Relaxed structures: amorphous La53Zr40Ge7 oxide

A learned potential made each cell by melting and quenching, and DFT then relaxed it at 0 K.

A cell of the glass, with its volume free (Ge2La20O64Zr15), relaxed in r2SCAN+rVV10:
101
Lattice="11.4977 0 0 0 11.4977 0 0 0 11.4977" pbc="T T T"
La 1.704 11.184 0.012
La 7.973 0.779 0.084
La 1.787 3.45 0.182
La 4.732 5.606 0.218
La 1.042 6.864 0.4
O 0.48 1.621 0.582
O 7.436 9.877 0.588
O 3.233 1.469 0.655
Ge 5.76 9.42 0.935
O 5.911 1.635 1.019
O 6.913 5.071 1.202
O 5.823 7.67 1.192
O 8.804 2.722 1.277
O 11.005 5.277 1.436
O 9.649 11.482 1.415
O 2.875 5.317 1.672
O 8.842 7.25 1.787
O 0.65 8.8 1.82
La 9.566 9.504 2.449
O 2.436 10.89 2.357
La 10.665 1.735 2.469
O 5.416 10.245 2.451
Zr 6.993 6.659 2.594
La 4.222 0.947 2.656
La 6.999 3.232 2.719
Zr 10.111 6.052 3.052
Ge 1.289 9.82 3.104
O 1.992 3.164 3.346
Zr 3.43 4.639 3.441
O 5.26 5.725 3.438
O 11.386 10.879 3.515
O 8.333 5.325 3.682
O 4.737 3.068 3.763
O 10.451 7.761 4.135
O 6.832 8.01 4.102
O 8.611 2.481 4.162
O 8.282 10.253 4.159
O 11.218 5.001 4.422
Zr 6.192 10.043 4.381
O 5.966 0.565 4.494
O 1.742 9.185 4.686
O 11.368 2.004 4.903
O 2.458 5.496 4.999
Zr 1.11 3.523 5.189
O 4.498 9.224 5.168
La 8.298 0.675 5.536
La 5.063 6.881 5.609
La 0.651 7.036 5.71
La 0.439 11.381 5.774
La 9.269 4.156 5.861
La 8.716 8.373 6.124
La 5.062 2.685 6.263
O 2.59 2.909 6.445
O 2.692 0.159 6.535
O 6.939 10.036 6.469
O 9.968 6.341 6.592
Zr 3.157 9.654 6.577
O 7.049 6.893 6.715
O 9.942 10.753 6.758
O 7.115 3.638 6.963
O 0.105 4.092 6.995
O 4.712 5.029 7.031
O 1.141 9.38 7.163
O 6.742 1.077 7.283
O 9.442 1.925 7.29
O 3.509 7.827 7.48
O 0.379 1.106 8.056
Zr 2.494 1.546 8.142
O 0.767 6.738 8.094
O 4.422 10.222 8.138
O 9.243 4.29 8.336
O 9.913 8.32 8.27
Zr 6.426 10.739 8.325
La 2.757 5.203 8.406
O 4.351 2.321 8.477
Zr 7.758 2.427 8.516
La 6.624 5.551 8.475
Zr 10.114 0.071 8.613
Zr 11.034 3.077 8.643
Zr 10.279 6.167 8.638
Zr 0.514 8.699 8.978
O 1.597 3.112 9.22
O 8.358 10.768 9.232
O 6.376 8.883 9.322
Zr 4.279 8.576 9.438
O 4.758 6.619 9.64
O 3.011 0.544 9.81
O 6.335 0.837 9.787
O 9.51 1.81 9.777
O 8.491 6.394 9.81
O 11.26 10.435 9.844
O 7.11 3.638 9.98
O 11.065 4.637 10.031
O 2.2 8.739 10.107
La 8.615 8.614 10.307
O 10.963 7.518 10.409
Zr 4.643 1.744 10.611
O 2.381 5.677 10.595
O 4.109 3.625 10.846
La 8.975 4.541 11.332
O 4.489 9.689 11.267

A cell of the glass, with its volume free (Ge3La20O66Zr15), relaxed in r2SCAN+rVV10:
104
Lattice="11.5467 0 0 0 11.5467 0 0 0 11.5467" pbc="T T T"
O 11.357 3.903 0.012
La 3.631 2.015 0.125
Zr 7.046 7.065 0.143
O 7.982 5.163 0.249
O 2.471 5.746 0.313
O 11.057 1.058 0.407
O 6.137 1.764 0.446
Zr 6.368 3.897 0.422
O 2.222 0.163 0.737
O 6.068 8.692 0.765
O 11.298 6.531 0.928
O 11.339 9.158 1.049
La 9.543 2.964 1.49
Ge 10.153 7.913 1.502
O 1.897 2.947 1.556
O 4.679 3.89 1.592
Zr 0.939 4.802 1.553
O 5.581 10.956 1.692
O 8.944 9.226 1.997
Zr 0.858 1.14 2.068
O 2.605 8.26 2.08
O 7.364 3.205 2.169
La 4.269 6.467 2.175
O 6.716 6.648 2.277
Zr 6.153 1.361 2.498
La 3.3 10.454 2.495
O 4.086 1.264 2.598
O 11.004 4.236 2.803
O 10.494 1.475 2.966
La 6.837 9.251 2.985
O 2.059 5.555 3.173
O 0.788 10.982 3.167
O 10.405 7.412 3.28
O 7.573 0.229 3.511
La 9.958 10.865 3.561
La 3.516 3.217 3.683
O 4.825 8.539 3.943
O 1.498 1.946 3.967
La 6.968 4.818 3.979
La 1.333 7.698 3.984
O 5.864 2.483 4.246
O 4.713 5.305 4.195
O 2.648 10.005 4.761
La 11.054 3.032 4.855
Ge 9.624 7.72 4.885
O 8.624 9.168 4.952
O 8.704 3.426 5.158
O 8.527 6.456 5.405
La 1.464 0.253 5.684
O 10.393 0.418 5.66
La 7.423 1.417 5.737
O 11.132 8.082 5.731
Zr 4.186 9.141 5.754
O 2.57 7.612 5.972
O 5.325 10.815 6.026
O 10.792 4.983 6.392
La 4.036 5.812 6.4
O 6.582 4.925 6.457
O 1.007 2.434 6.669
O 4.092 3.459 6.898
Zr 8.667 4.781 6.855
O 5.305 7.888 7.038
O 8.135 0.102 7.494
O 0.582 10.653 7.506
Zr 10.065 11.124 7.549
O 3.071 0.811 7.6
O 1.944 4.87 7.643
O 5.89 1.644 7.774
La 7.707 8.177 7.806
La 0.918 8.34 7.767
O 7.94 3.198 7.854
Ge 0.221 5.026 7.857
O 3.446 9.683 7.904
Zr 4.917 11.456 7.908
Zr 2.459 2.756 7.969
Zr 5.862 3.743 8.033
O 8.673 6.111 8.368
O 9.654 9.347 8.419
O 4.938 5.575 8.583
O 10.958 3.794 8.826
O 11.545 6.465 8.864
O 5.954 10.005 8.939
Zr 4.614 8.316 9.052
O 10.21 0.576 9.31
O 2.912 7.164 9.403
La 7.66 1.409 9.606
O 1.476 1.793 9.671
La 2.147 11.091 9.653
O 3.385 3.533 9.772
O 6.516 7.662 9.785
O 6.194 3.449 10.009
O 0.645 9.385 9.957
O 4.536 0.317 10.105
Zr 11.111 2.241 10.249
Zr 3.706 5.418 10.196
La 9.891 5.488 10.409
O 9.117 2.792 10.711
O 3.915 9.305 10.757
La 9.966 10.142 10.886
O 7.706 10.918 10.932
Zr 5.759 10.448 11.204
O 5.301 5.82 11.462
O 9.105 7.663 11.499
La 1.638 7.99 11.498

A cell of the glass, with its volume free (Ge3La20O66Zr15), relaxed in r2SCAN+rVV10:
104
Lattice="11.4872 0 0 0 11.4872 0 0 0 11.4872" pbc="T T T"
O 4.094 4.612 0.099
O 10.492 8.896 0.1
O 5.915 0.477 0.232
Zr 1.052 2.19 0.23
O 6.753 6.251 0.229
O 0.197 6.052 0.341
Zr 0.85 7.9 0.334
O 5.376 8.694 0.251
La 3.702 10.842 0.627
O 8.121 10.671 0.736
O 3.222 1.991 0.832
La 8.052 8.188 0.764
O 8.304 2.184 0.992
O 2.151 9.233 1.157
La 10.478 11.027 1.274
O 1.379 3.809 1.484
La 4.691 6.913 1.704
O 11.436 1.548 1.784
La 7.505 4.43 1.759
Zr 7.226 0.69 2.048
Zr 3.312 3.764 2.044
O 9.001 6.634 2.256
O 5.23 4.779 2.408
O 0.608 7.774 2.529
La 11.377 5.582 2.617
O 6.194 2.258 2.773
O 2.601 5.633 2.863
O 3.431 10.642 2.893
O 6.49 7.72 2.996
O 8.957 0.621 3.173
Zr 1.799 9.433 3.163
O 0.037 10.459 3.231
O 6.304 11.022 3.554
O 3.474 8.104 3.678
O 3.531 3.052 3.858
La 11.286 1.435 4.129
O 7.828 4.91 4.128
Zr 8.201 7.045 4.09
La 4.305 0.893 4.167
Ge 2.995 6.519 4.321
O 8.55 9.069 4.382
La 5.723 3.891 4.587
O 11.296 3.983 4.566
O 1.899 0.655 4.769
La 5.556 8.965 4.793
O 9.955 6.612 5.001
O 4.518 6.111 5.068
La 7.982 0.151 5.256
O 1.545 6.733 5.26
La 10.578 9.006 5.357
O 1.527 9.459 5.42
O 5.974 1.775 5.729
O 10.288 11.382 5.86
Zr 0.763 4.932 6.15
O 6.978 7.429 6.085
La 9.106 4.563 6.231
Ge 2.061 11.011 6.168
O 3.922 11.021 6.163
O 8.844 2.236 6.392
O 6.819 4.503 6.737
O 2.647 4.699 6.694
O 6.604 10.123 6.727
O 1.261 0.694 7.286
O 0.087 3.448 7.385
La 4.977 5.722 7.357
O 0.069 6.22 7.518
O 9.364 8.702 7.487
La 2.003 7.78 7.634
O 4.399 8.368 7.637
La 6.825 2.439 7.804
Zr 7.336 8.551 7.765
O 2.275 10.05 7.799
La 10.51 1.286 7.868
La 2.449 2.733 8.002
Zr 4.507 10.614 8.141
O 4.668 3.481 8.462
O 8.902 4.147 8.805
O 5.931 0.569 8.923
O 6.421 6.937 8.972
O 3.444 0.68 9.143
O 11.074 10.632 9.098
O 3.563 6.381 9.172
O 5.984 9.588 9.244
Zr 10.214 8.802 9.408
Zr 1.558 11.229 9.434
O 8.522 1.051 9.56
O 1.053 1.682 9.595
La 11.033 5.183 9.703
O 0.633 7.931 9.664
O 9.188 6.904 9.802
O 8.316 9.442 9.829
Zr 4.698 8.111 9.938
O 3.407 9.656 9.943
O 1.847 4.253 9.979
Zr 7.673 5.554 10.007
Zr 7.199 11.096 10.268
O 6.858 3.577 10.377
La 4.858 2.414 10.579
Ge 2.942 5.462 10.581
Zr 8.867 2.794 10.705
O 10.822 2.931 10.79
O 8.989 4.749 11.436
O 1.349 0.013 11.476
O 2.856 7.008 11.461

A cell of the glass, with its volume free (Ge2La20O64Zr15), relaxed in r2SCAN+rVV10:
101
Lattice="11.3507 0 0 0 11.3507 0 0 0 11.3507" pbc="T T T"
O 8.592 7.337 0.239
O 0.329 7.351 0.243
O 1.225 4.58 0.36
O 3.815 8.065 0.358
O 6.226 5.875 0.582
O 2.601 1.63 0.793
Zr 6.04 3.619 0.756
La 10.064 3.315 0.972
Ge 10.125 7.299 1.122
La 6.292 8.13 1.129
La 4.252 11.251 1.107
La 3.616 5.865 1.25
O 5.973 1.585 1.359
O 7.906 3.755 1.576
O 0.486 11.075 1.651
O 10.036 5.784 2.047
Zr 9.817 10.681 1.986
O 9.206 1.238 2.128
O 7.701 10.275 2.183
O 10.311 8.579 2.317
O 5.662 3.984 2.753
O 5.124 9.405 2.851
O 11.248 3.294 3.012
O 2.778 4.384 2.989
O 5.158 6.666 3.041
O 2.465 7.402 3.04
La 1.915 2.081 3.063
La 7.549 5.641 3.062
O 2.961 11.28 3.124
La 1.317 9.468 3.182
La 0.785 5.609 3.327
La 7.289 2.038 3.406
O 7.927 7.988 3.859
Zr 6.836 9.81 4.024
O 10.579 10.315 4.062
Zr 4.14 7.901 4.247
O 8.655 3.997 4.322
O 6.184 0.277 4.614
O 11.036 7.136 4.72
La 4.469 4.337 4.776
Zr 10.431 3.053 4.851
Zr 9.625 8.51 4.875
O 3.143 2.234 5.029
O 2.62 9.271 5.214
La 3.928 0.005 5.323
O 0.338 1.434 5.274
O 8.965 1.549 5.364
O 0.651 4.313 5.376
O 6.735 5.554 5.415
O 5.56 8.945 5.392
O 6.293 2.909 5.518
O 8.417 10.231 5.581
O 4.084 6.62 5.831
Zr 10.287 0.066 5.903
Zr 7.758 4.031 6.322
O 11.108 9.512 6.548
O 9.016 7.726 6.644
O 9.806 3.834 6.683
La 7.065 0.62 6.931
La 10.831 6.011 6.858
La 6.515 7.251 6.928
La 1.847 2.629 6.975
O 1.536 7.137 7.011
Zr 1.718 9.174 7.128
O 3.418 4.26 7.187
O 4.822 1.274 7.291
O 2.504 11.127 7.353
Zr 3.262 6.211 7.772
O 10.271 0.515 7.865
O 7.533 2.635 7.885
O 7.893 5.401 8.05
O 5.416 10.108 8.13
O 5.123 5.958 8.434
O 3.356 8.424 8.374
O 0.639 4.403 8.608
La 5.249 3.371 8.706
La 9.807 9.099 8.672
La 9.855 2.757 8.826
Zr 4.002 0.234 8.859
O 10.531 6.968 8.998
O 7.886 10.602 9.006
O 2.903 2.088 9.106
O 0.875 9.338 9.19
O 7.209 7.904 9.264
Ge 6.522 9.529 9.346
O 2.31 6.406 9.762
O 5.372 1.139 10.018
Zr 0.325 5.731 10.124
Zr 7.856 5.768 10.06
Zr 2.559 8.436 10.168
O 6.916 4.011 10.268
O 9.688 4.879 10.444
O 0.35 2.221 10.485
O 2.979 10.555 10.489
O 8.976 2.026 10.69
La 0.565 11.333 10.698
Zr 2.245 3.023 10.817
O 5.98 9.873 10.983
O 4.146 3.922 11.121
La 7.611 0.484 11.215
O 9.776 10.462 11.305

A cell of the glass, with its volume free (Ge3La18O61Zr14), relaxed in r2SCAN+rVV10:
96
Lattice="11.2302 0 0 0 11.2302 0 0 0 11.2302" pbc="T T T"
La 5.846 6.82 0.137
O 7.094 8.903 0.141
O 7.971 5.272 0.217
O 1.128 10.225 0.247
O 9.879 7.72 0.476
O 3.531 0.501 0.677
O 0.008 5.421 0.704
La 1.082 7.677 0.81
O 3.839 8.653 0.903
O 1.991 2.911 1.145
Zr 1.596 0.838 1.261
O 7.486 0.219 1.372
La 8.979 2.1 1.435
O 5.046 4.606 1.351
Zr 9.431 6.009 1.657
La 5.349 10.558 1.793
O 2.707 6.305 1.85
La 9.072 9.626 1.972
O 10.515 0.562 2.069
O 8.322 7.42 2.548
O 9.852 4.164 2.649
La 1.259 4.662 2.719
O 5.679 8.521 2.735
Zr 3.717 7.784 2.798
O 10.989 6.818 2.904
O 1.877 8.689 3.057
O 1.855 0.557 3.199
Zr 5.356 4.308 3.257
O 5.548 2.256 3.407
O 7.213 4.929 3.409
O 8.541 1.987 3.688
O 4.781 6.283 3.838
O 10.324 9.596 4.092
La 10.954 0.939 4.29
Zr 0.446 8.045 4.299
O 5.467 10.881 4.299
O 1.268 2.968 4.364
La 7.008 7.209 4.421
La 3.377 1.751 4.548
Zr 8.809 4.042 4.469
O 1.795 6.213 4.839
Zr 6.906 1.357 4.887
O 4.058 4.144 4.93
O 3.929 8.419 4.914
O 8.928 5.873 5.248
Ge 4.492 9.962 5.494
O 7.365 3.197 5.74
Zr 3.674 6.372 5.707
O 10.183 3.436 5.863
O 8.384 0.488 5.966
O 3.246 11.042 6.061
O 5.428 1.542 6.33
O 0.006 8.184 6.272
La 1.239 4.166 6.42
O 0.277 0.362 6.52
O 7.838 8.094 6.487
O 5.568 6.595 6.669
O 2.721 2.197 6.832
La 9.475 9.808 6.889
O 5.369 9.838 7.015
La 5.445 3.848 7.225
O 3.372 5.031 7.28
O 2.774 7.473 7.336
Ge 1.421 1.198 7.537
La 9.165 6.032 7.514
La 9.19 2.323 7.58
Zr 4.381 0.666 7.87
O 0.295 5.762 7.916
Zr 6.285 8.153 7.908
Zr 0.864 7.756 8.063
O 0.399 2.505 8.183
O 7.465 4.223 8.339
O 9.485 0.384 8.73
O 10.005 7.931 8.658
O 7.703 9.529 8.693
O 2.449 0.49 8.804
O 0.756 9.696 8.781
O 4.932 2.296 8.884
Zr 3.466 6.151 9.001
O 7.441 6.939 9.233
O 4.772 7.826 9.393
O 9.645 4.143 9.464
O 5.119 10.866 9.465
O 5.109 5.177 9.79
O 2.607 4.524 9.888
O 1.993 7.379 9.885
Ge 7.975 4.166 10.038
Zr 11.021 10.99 10.01
La 7.317 0.076 10.104
Zr 8.665 8.291 10.141
La 3.174 9.677 10.118
La 0.545 3.804 10.32
O 7.599 2.539 10.634
O 9.435 10.185 10.892
O 0.115 1.513 10.951
La 4.163 3.209 10.965

A cell of the glass, with its volume free (Ge2La20O64Zr15), relaxed in r2SCAN+rVV10:
101
Lattice="11.3844 0 0 0 11.3844 0 0 0 11.3844" pbc="T T T"
Zr 0.448 5.407 0.041
O 0.393 7.402 0.127
O 7.663 6.615 0.449
La 8.371 10.951 0.394
Zr 0.477 10.274 0.813
O 6.75 3.121 0.947
La 2.737 7.714 0.945
O 1.482 0.794 0.991
O 0.743 3.579 1.064
O 3.297 3.112 1.245
O 10.149 5.465 1.176
O 5.49 8.316 1.221
Zr 5.152 4.311 1.382
O 9.421 8.411 1.477
O 4.464 11.313 1.632
O 3.73 5.691 1.903
O 10.479 11.243 1.932
Zr 7.521 7.73 2.106
La 10.421 2.242 2.245
O 1.157 6.011 2.212
O 7.317 9.825 2.25
O 8.289 0.982 2.339
Zr 10.728 7.146 2.431
O 0.648 8.901 2.406
Zr 2.193 4.349 2.565
O 6.388 5.673 2.698
Zr 5.225 9.861 2.739
O 8.599 3.68 2.918
O 3.5 8.595 2.933
Zr 6.981 2.288 2.96
O 5.028 3.126 3.109
La 3.296 1.234 3.218
O 8.867 6.57 3.234
O 1.021 3.147 3.714
O 6.053 0.561 3.815
La 9.28 10.706 3.91
La 4.484 6.739 4.004
O 6.134 8.429 4.136
Zr 7.815 5.13 4.185
O 1.378 0.463 4.392
O 3.11 4.814 4.414
O 3.973 10.578 4.369
La 1.738 9.442 4.508
O 11.2 7.077 4.582
O 9.926 1.44 4.701
O 8.538 8.636 4.718
O 7.13 3.107 4.92
Zr 0.402 2.008 5.396
O 6.152 5.676 5.435
Zr 5.383 0.064 5.639
O 3.952 1.555 5.591
O 2.763 7.549 5.597
Ge 6.981 8.967 5.643
La 1.41 5.593 5.679
O 10.854 9.607 5.745
La 4.924 3.656 5.9
O 7.491 10.753 5.851
O 8.75 5.828 5.992
Zr 9.831 7.762 5.998
O 10.511 3.554 6.281
O 5.39 9.497 6.498
La 8.586 2.345 6.626
O 1.754 3.214 6.556
O 7.603 8.07 7.066
O 0.386 1.012 7.166
Zr 7.131 5.882 7.418
O 5.796 1.005 7.501
O 6.879 3.857 7.577
La 2.728 1.332 7.656
O 2.286 10.273 7.725
La 3.544 8.29 7.782
O 2.098 5.846 7.868
O 10.41 8.003 7.926
La 11.32 10.295 8.011
O 5.165 6.291 8.096
O 4.103 3.483 8.155
La 0.151 3.988 8.284
La 7.013 10.404 8.462
O 9.28 0.358 8.728
O 9.291 3.074 8.904
Zr 3.545 5.21 9.171
O 7.85 6.083 9.275
O 5.069 9.334 9.296
La 5.855 2.55 9.443
Ge 9.974 1.656 9.712
O 0.376 1.948 9.768
O 3.433 1.562 10.007
O 10.545 5.327 9.953
O 1.91 4.322 10.21
O 3.508 7.01 10.154
La 9.655 7.748 10.234
O 7.798 9.11 10.25
O 6.467 0.431 10.331
La 5.977 7.365 10.361
O 10.665 10.097 10.609
O 5.089 4.64 10.688
La 4.2 10.872 10.797
Zr 1.946 2.339 11.216
La 8.488 4.541 11.208
O 2.264 9.732 11.347
O 9.424 1.872 11.355
